Relaxed point defects in LaMg3 (Fm-3m)

Each is one defect in a periodic cell, named by the atoms that it adds and removes. Nearby atoms may have rearranged, and its site needn't be the most stable one. Unless it was free, the lattice is the bulk crystal's, which may come from another functional.

One interstitial H atom (HLa2Mg6), relaxed in r2SCAN with the lattice free:
9
Lattice="-3.6395 0 -3.6398 0 -7.6797 -0.0001 -0.1187 15.3593 7.3979" pbc="T T T"
Mg -3.596 0.075 0.071
La -3.583 3.915 0.057
Mg -1.76 1.969 1.874
Mg -1.76 5.861 1.874
La -3.64 7.755 3.754
Mg -3.639 11.595 3.753
H -1.778 7.755 5.531
Mg -1.825 9.783 5.579
Mg -1.825 13.406 5.579
